Relaxed crystal structures

Cu2HgSiSeS3 (Cm), relaxed in HSE06:
{"group": "Cm", "cell": {"a": 7.854, "b": 7.819, "c": 6.553, "beta": 126.21}, "sites": [["Cu", "4b", 0, 0.2354, 0], ["Hg", "2a", 0.492, 0, 0.4898], ["Si", "2a", 0.9792, 0, 0.4783], ["Se", "2a", 0.3395, 0, 0.753], ["S", "2a", 0.8936, 0, 0.7345], ["S", "4b", 0.3617, 0.2829, 0.2305]]}

SrCu2SiSe4 (I222), relaxed in HSE06:
{"group": "I222", "cell": {"a": 6.52, "b": 7.248, "c": 8.043}, "sites": [["Sr", "2a", 0, 0, 0], ["Cu", "4j", 0, 0.5, 0.1757], ["Si", "2c", 0, 0, 0.5], ["Se", "8k", 0.2024, 0.1814, 0.6637]]}

Cu2HgSiTe2S2 (C2), relaxed in HSE06:
{"group": "C2", "cell": {"a": 12.412, "b": 5.821, "c": 5.804, "beta": 115.91}, "sites": [["Cu", "4c", 0.2498, 0, 0.3043], ["Hg", "2a", 0, 0.5075, 0], ["Si", "2b", 0, 0.0487, 0.5], ["Te", "4c", 0.1401, 0.7945, 0.8577], ["S", "4c", 0.1219, 0.2388, 0.3976]]}

Cu2HgSiTe2Se2 (C2), relaxed in HSE06:
{"group": "C2", "cell": {"a": 12.817, "b": 5.963, "c": 5.945, "beta": 116.49}, "sites": [["Cu", "4c", 0.25, 0, 0.2782], ["Hg", "2a", 0, 0.5088, 0], ["Si", "2b", 0, 0.0319, 0.5], ["Te", "4c", 0.1369, 0.787, 0.8574], ["Se", "4c", 0.126, 0.2358, 0.3983]]}

Cu2CdSiSe2S2 (C2), relaxed in HSE06:
{"group": "C2", "cell": {"a": 11.995, "b": 5.605, "c": 5.614, "beta": 117.04}, "sites": [["Cu", "4c", 0.2502, 0, 0.2778], ["Cd", "2a", 0, 0.4986, 0], ["Si", "2b", 0, 0.018, 0.5], ["Se", "4c", 0.1321, 0.7873, 0.8514], ["S", "4c", 0.124, 0.2271, 0.4033]]}
